Relaxed point defects in ScZrN2 (P4/mmm)

Each is one defect in a periodic cell, named by the atoms that it adds and removes. Nearby atoms may have rearranged, and its site needn't be the most stable one. Unless it was free, the lattice is the bulk crystal's, which may come from another functional.

Ca in place of one Sc atom (CaN34Sc16Zr17), relaxed in r2SCAN:
68
Lattice="3.2126 0 9.0632 6.4252 -6.4252 -4.5316 9.6378 3.2126 0" pbc="T T T"
Zr 8.035 -4.814 -2.266
Zr 11.245 -4.818 -2.269
N 3.213 -3.213 -2.266
N 6.426 -3.213 -2.267
N 9.64 -3.21 -2.264
N 12.852 -3.213 -2.264
Zr 8.031 -1.606 -2.266
Zr 11.244 -1.606 -2.264
Zr 14.453 -1.604 -2.264
N 16.063 -3.213 -2.184
N 8.032 -4.815 0
N 11.247 -4.817 -0.003
Sc 6.426 -3.214 -0.001
Sc 9.639 -3.213 0.001
Sc 12.852 -3.214 -0.001
Sc 16.063 -3.214 0.014
N 4.821 -1.612 -0.002
N 8.033 -1.615 -0.001
N 11.244 -1.615 0.001
N 14.46 -1.611 0.003
Ca 0 0 0
Sc 3.213 0 -0.001
Sc 6.419 -0.008 0.001
Sc 9.638 -0.002 0
Sc 12.857 -0.009 0.002
N 7.968 1.54 0.001
N 11.307 1.54 -0.001
N 4.819 1.606 0
Zr 8.028 -4.813 2.265
Zr 11.248 -4.814 2.263
N 6.424 -3.211 2.265
N 9.638 -3.212 2.266
N 12.853 -3.211 2.265
N 16.065 -3.213 2.272
Zr 4.818 -1.606 2.263
Zr 8.032 -1.607 2.266
Zr 11.244 -1.606 2.266
Zr 14.457 -1.606 2.269
N 3.211 0 2.26
N 6.422 -0.002 2.267
N 9.638 0 2.266
N 12.852 -0.002 2.267
Zr 8.027 1.602 2.269
Zr 11.248 1.6 2.267
N 7.969 -4.753 4.533
N 11.307 -4.753 4.531
Sc 6.418 -3.204 4.53
Sc 9.637 -3.21 4.532
Sc 12.857 -3.204 4.531
Sc 16.063 -3.212 4.533
N 4.815 -1.602 4.528
N 8.032 -1.598 4.531
N 11.243 -1.598 4.532
N 14.454 -1.6 4.533
Sc 3.213 0.002 4.518
Sc 6.424 0.001 4.533
Sc 9.637 0 4.53
Sc 12.849 0.001 4.533
N 8.029 1.604 4.535
N 11.243 1.602 4.532
N 3.212 0.001 6.715
Zr 4.822 -1.609 6.796
Zr 8.031 -1.606 6.796
N 6.423 0.001 6.795
N 9.635 -0.002 6.796
N 12.85 0.001 6.798
Zr 8.031 1.606 6.8
Zr 11.241 1.601 6.797

Ca in place of one Zr atom (CaN34Sc17Zr16), relaxed in r2SCAN:
68
Lattice="3.2126 0 9.0632 6.4252 -6.4252 -4.5316 9.6378 3.2126 0" pbc="T T T"
Sc 6.435 -6.419 -4.522
Ca 8.035 -4.817 -2.265
Zr 11.247 -4.816 -2.268
N 16.012 -3.267 -2.263
N 3.231 -3.197 -2.262
N 6.376 -3.151 -2.262
N 9.695 -3.155 -2.266
N 12.854 -3.21 -2.265
Zr 8.038 -1.601 -2.264
Zr 11.26 -1.588 -2.265
Zr 14.461 -1.605 -2.261
N 11.243 -4.817 -0.014
Sc 6.439 -3.221 -0.003
Sc 9.635 -3.215 -0.007
Sc 12.855 -3.209 -0.003
Sc 16.072 -3.206 -0.002
N 4.823 -1.604 0.001
N 8.037 -1.608 0
N 11.251 -1.601 0.001
N 14.465 -1.605 0.005
Sc 3.207 0.012 0.006
Sc 6.424 -0.003 -0.001
Sc 9.641 0.002 0.001
Sc 12.859 0.007 0.004
N 8.032 1.605 0.002
N 11.246 1.612 0.002
N 8.035 -4.818 0.099
Zr 8.031 -4.82 2.283
Zr 11.252 -4.814 2.251
N 6.439 -3.221 2.271
N 9.642 -3.211 2.267
N 12.851 -3.208 2.264
N 16.07 -3.213 2.27
Zr 4.835 -1.62 2.269
Zr 8.036 -1.603 2.266
Zr 11.248 -1.602 2.268
Zr 14.459 -1.609 2.267
N 3.269 -0.057 2.265
N 6.414 -0.011 2.264
N 9.641 0.003 2.266
N 12.856 0.004 2.268
Zr 8.023 1.592 2.268
Zr 11.245 1.605 2.267
N 11.247 -4.816 4.435
N 8.04 -4.817 4.548
N 14.456 -4.816 4.529
Sc 6.435 -3.21 4.539
Sc 9.649 -3.214 4.54
Sc 12.849 -3.215 4.536
Sc 16.066 -3.212 4.538
N 4.823 -1.605 4.531
N 8.035 -1.603 4.535
N 11.247 -1.605 4.532
N 14.464 -1.603 4.536
Sc 3.208 0.006 4.526
Sc 6.423 0.001 4.527
Sc 9.639 0.002 4.534
Sc 12.857 0.002 4.532
N 8.031 1.608 4.53
N 11.248 1.609 4.534
Zr 4.822 -1.606 6.8
Zr 8.023 -1.588 6.797
N 3.216 0.003 6.798
N 6.419 0.013 6.795
N 9.639 0 6.798
N 12.855 0.001 6.8
Zr 8.036 1.613 6.799
Zr 11.247 1.606 6.798

Ca in place of one N atom (CaN33Sc17Zr17), relaxed in r2SCAN:
68
Lattice="3.2126 0 9.0632 6.4252 -6.4252 -4.5316 9.6378 3.2126 0" pbc="T T T"
Ca 8.989 -4.807 -3.999
N 9.629 -3.223 -2.31
N 12.833 -3.21 -2.276
Zr 11.241 -1.588 -2.257
Zr 14.441 -1.621 -2.269
Zr 11.284 -4.821 -2.228
N 6.381 -3.198 -2.237
N 16.002 -3.249 -2.219
Zr 7.853 -4.828 -1.954
Sc 3.345 -0.385 -0.128
N 11.232 -4.816 -0.026
Sc 6.397 -3.201 0.024
Sc 9.63 -3.184 0.003
Sc 12.843 -3.212 0.011
Sc 16.014 -3.249 0.032
N 4.871 -1.691 -0.005
N 8.023 -1.602 -0.013
N 11.225 -1.616 -0.018
N 14.435 -1.614 -0.006
Sc 12.823 -0.064 -0.013
Sc 6.447 0 -0.02
Sc 9.628 -0.004 -0.015
N 11.223 1.527 -0.019
N 8.011 1.599 -0.005
Sc 9.568 3.153 -0.007
N 7.985 -4.828 0.102
Zr 11.217 -4.818 2.163
N 12.856 -3.173 2.218
Zr 11.228 -1.603 2.248
Zr 14.463 -1.575 2.226
N 3.199 0.018 2.222
N 12.835 0.024 2.245
Zr 11.231 1.645 2.237
Zr 8.043 -4.815 2.288
N 6.43 -3.196 2.272
N 9.621 -3.192 2.251
N 16.044 -3.219 2.278
Zr 4.818 -1.608 2.282
Zr 8.023 -1.602 2.254
N 6.416 -0.004 2.254
N 9.628 0.009 2.254
Zr 8.023 1.61 2.27
Sc 12.987 -2.816 4.4
N 8.005 -4.821 4.542
Sc 6.417 -3.2 4.526
Sc 9.572 -3.157 4.517
Sc 16.07 -3.21 4.519
N 4.808 -1.59 4.516
N 8.033 -1.598 4.506
N 11.228 -1.515 4.513
N 14.514 -1.502 4.514
Sc 3.2 -0.012 4.539
Sc 6.429 0 4.538
Sc 9.637 0.014 4.525
Sc 12.824 0.076 4.514
N 8.011 1.6 4.543
N 11.221 1.622 4.523
Zr 4.795 -1.596 6.781
Zr 8.039 -1.638 6.752
Zr 11.239 -1.64 6.764
N 3.189 -0.013 6.786
N 6.428 -0.032 6.753
N 9.626 -0.002 6.789
N 12.831 0.002 6.784
N 16.05 -0.011 6.782
Zr 7.977 1.609 6.823
Zr 11.23 1.608 6.787
N 8.043 1.605 9.056

Ta in place of one Sc atom (N34Sc16TaZr17), relaxed in r2SCAN:
68
Lattice="3.2126 0 9.0632 6.4252 -6.4252 -4.5316 9.6378 3.2126 0" pbc="T T T"
Zr 8.022 -4.826 -2.271
Zr 11.245 -4.821 -2.263
N 3.213 -3.213 -2.266
N 6.425 -3.215 -2.269
N 9.636 -3.216 -2.263
N 12.852 -3.212 -2.269
N 16.063 -3.212 -2.274
Zr 8.031 -1.606 -2.266
Zr 11.246 -1.604 -2.266
Zr 14.463 -1.612 -2.27
N 8.031 -4.816 0
N 11.245 -4.817 0.001
Sc 6.424 -3.208 0.002
Sc 9.638 -3.21 -0.002
Sc 12.846 -3.21 0.002
Sc 16.06 -3.213 -0.012
N 4.823 -1.598 0.001
N 8.033 -1.603 -0.001
N 11.24 -1.605 0
N 14.449 -1.6 -0.002
Ta 0 0 0
Sc 3.227 -0.001 0
Sc 6.433 0.008 0
Sc 9.639 -0.014 -0.001
Sc 12.843 0.006 0.001
N 4.819 1.606 0
N 8.059 1.635 -0.001
N 11.217 1.635 0
Zr 8.036 -4.825 2.27
Zr 11.238 -4.829 2.271
N 6.427 -3.215 2.264
N 9.636 -3.217 2.269
N 12.849 -3.215 2.263
N 16.065 -3.213 2.261
Zr 4.819 -1.61 2.267
Zr 8.028 -1.606 2.267
Zr 11.248 -1.606 2.265
Zr 14.457 -1.603 2.265
N 3.21 0.001 2.271
N 6.427 0.002 2.268
N 9.639 0.004 2.263
N 12.849 0.002 2.267
Zr 8.038 1.616 2.261
Zr 11.239 1.613 2.262
N 8.059 -4.848 4.532
N 11.216 -4.848 4.532
Sc 6.432 -3.219 4.531
Sc 9.636 -3.199 4.532
Sc 12.842 -3.22 4.531
Sc 16.048 -3.211 4.532
N 4.827 -1.613 4.534
N 8.035 -1.608 4.532
N 11.242 -1.609 4.533
N 14.452 -1.615 4.53
Sc 3.215 0 4.544
Sc 6.429 -0.002 4.529
Sc 9.638 -0.003 4.534
Sc 12.851 -0.005 4.529
N 8.031 1.604 4.53
N 11.244 1.603 4.532
Zr 4.813 -1.6 6.802
Zr 8.029 -1.609 6.798
N 3.213 0 6.806
N 6.424 0 6.801
N 9.64 0.004 6.795
N 12.851 0.003 6.801
Zr 8.03 1.608 6.795
Zr 11.253 1.614 6.802

Ta in place of one Zr atom (N34Sc17TaZr16), relaxed in r2SCAN:
68
Lattice="3.2126 0 9.0632 6.4252 -6.4252 -4.5316 9.6378 3.2126 0" pbc="T T T"
Sc 6.429 -6.419 -4.524
N 11.24 -4.819 -4.528
Ta 8.031 -4.819 -2.266
Zr 11.235 -4.817 -2.264
N 6.459 -3.247 -2.266
N 9.602 -3.249 -2.265
N 12.85 -3.213 -2.266
N 16.098 -3.176 -2.266
Zr 8.033 -1.619 -2.266
Zr 11.239 -1.613 -2.265
Zr 14.466 -1.608 -2.267
N 12.846 -0.009 -2.267
N 8.031 -4.818 -0.059
N 11.24 -4.819 0.008
Sc 6.43 -3.216 -0.009
Sc 9.634 -3.218 -0.007
Sc 12.85 -3.213 -0.001
Sc 16.068 -3.207 -0.01
N 4.819 -1.606 0
N 8.031 -1.611 -0.002
N 11.242 -1.609 0.001
N 14.461 -1.606 -0.004
Sc 3.208 0.004 0.009
Sc 6.425 0 0.001
Sc 9.638 0 0
Sc 12.851 0 -0.001
N 8.033 1.609 -0.001
N 11.245 1.611 0.002
Zr 8.031 -4.817 2.255
Zr 11.245 -4.821 2.277
N 6.418 -3.207 2.262
N 9.639 -3.215 2.266
N 12.849 -3.213 2.268
N 16.064 -3.212 2.263
Zr 4.816 -1.598 2.264
Zr 8.031 -1.603 2.267
Zr 11.244 -1.605 2.265
Zr 14.456 -1.606 2.267
N 3.179 0.034 2.266
N 6.43 0.009 2.267
N 9.643 0.001 2.266
N 12.846 0.002 2.265
Zr 8.036 1.613 2.265
Zr 11.243 1.619 2.266
N 8.035 -4.818 4.523
Sc 6.425 -3.213 4.532
Sc 9.642 -3.219 4.539
Sc 12.846 -3.218 4.542
Sc 16.063 -3.212 4.533
N 4.818 -1.604 4.532
N 8.032 -1.608 4.531
N 11.243 -1.612 4.534
N 14.455 -1.607 4.53
Sc 3.208 0.006 4.524
Sc 6.425 0 4.532
Sc 9.637 -0.001 4.532
Sc 12.851 0.001 4.531
N 8.033 1.607 4.534
N 11.245 1.612 4.529
N 11.244 -4.82 4.591
Zr 4.819 -1.609 6.796
Zr 8.035 -1.614 6.799
N 3.212 0.002 6.797
N 6.432 -0.006 6.801
N 9.642 -0.002 6.798
N 12.845 -0.001 6.798
Zr 8.032 1.606 6.796
Zr 11.245 1.605 6.798

Ta in place of one N atom (N33Sc17TaZr17), relaxed in r2SCAN:
68
Lattice="3.2126 0 9.0632 6.4252 -6.4252 -4.5316 9.6378 3.2126 0" pbc="T T T"
Sc 6.44 -6.42 -4.512
Zr 8.193 -4.593 -2.507
Zr 11.262 -4.827 -2.282
N 6.443 -3.114 -2.317
N 9.717 -3.097 -2.275
Zr 11.26 -1.574 -2.274
Zr 14.471 -1.587 -2.26
N 12.836 -3.203 -2.244
Ta 16.584 -3.196 -1.57
N 11.271 1.565 -0.1
N 7.995 -4.86 -0.046
N 11.217 -4.818 -0.023
Sc 6.442 -3.274 -0.047
Sc 9.624 -3.22 -0.027
Sc 12.793 -3.218 0.001
N 4.841 -1.615 -0.027
N 8.025 -1.613 -0.022
N 11.234 -1.622 -0.013
Sc 3.228 -0.011 -0.019
Sc 6.431 -0.014 -0.004
Sc 9.623 -0.008 -0.027
Sc 12.884 -0.034 -0.047
N 4.824 1.604 0.012
N 8.024 1.589 0.001
N 14.357 -1.562 0.081
Sc 15.701 -3.234 0.417
Zr 11.391 1.392 2.039
N 9.618 -3.218 2.237
Zr 4.826 -1.613 2.242
Zr 8.026 -1.614 2.244
N 9.64 -0.09 2.221
N 3.293 -0.001 2.208
Zr 8.029 -4.832 2.286
Zr 11.222 -4.833 2.253
N 6.428 -3.213 2.258
N 12.825 -3.219 2.273
Zr 11.233 -1.639 2.256
Zr 14.44 -1.587 2.328
N 12.911 -0.085 2.276
N 6.425 -0.023 2.255
Zr 8.039 1.593 2.282
N 16.057 -3.227 2.446
N 11.277 -4.768 4.432
N 8.028 -4.797 4.525
Sc 6.431 -3.206 4.529
Sc 9.621 -3.185 4.5
Sc 12.88 -3.163 4.496
N 4.807 -1.606 4.503
N 8.031 -1.598 4.51
N 11.24 -1.576 4.508
Sc 3.172 0.003 4.483
Sc 6.409 -0.006 4.525
Sc 12.835 0.034 4.523
Sc 9.641 0.061 4.49
N 11.196 1.657 4.494
Sc 16.099 -3.211 4.58
N 14.466 -1.583 4.551
N 7.909 1.536 4.619
N 6.435 -3.187 6.774
Zr 4.798 -1.583 6.778
Zr 8.035 -1.609 6.778
Zr 11.237 -1.556 6.771
N 3.199 0.004 6.782
N 6.415 -0.016 6.788
N 9.631 0.009 6.789
N 12.846 0.017 6.775
Zr 11.245 1.627 6.824
Zr 7.976 1.565 6.866
